Relaxed surfaces of SrTe (Cmcm)

Miller indices refer to the conventional cell with roughly a = 4.3 Å, b = 12.5 Å, c = 5.2 Å. A slab's termination, or an adsorbate's site, needn't be the most stable one. Unless it was free, the lattice is the bulk crystal's, which may come from another functional.

A (010) slab (4 Sr and 4 Te atoms), relaxed in r2SCAN+rVV10 with the first 4 atoms held:
8
Lattice="4.3461 0 0 0 5.0683 0 0 0 25.1553" pbc="T T F"
Te 2.173 1.267 11.009
Sr 0 3.801 11.002
Te 2.173 3.801 14.146
Sr 0 1.267 14.154
Te 0 3.801 7.652
Sr 2.173 1.267 7.772
Sr 2.173 3.801 17.384
Te 0 1.267 17.503
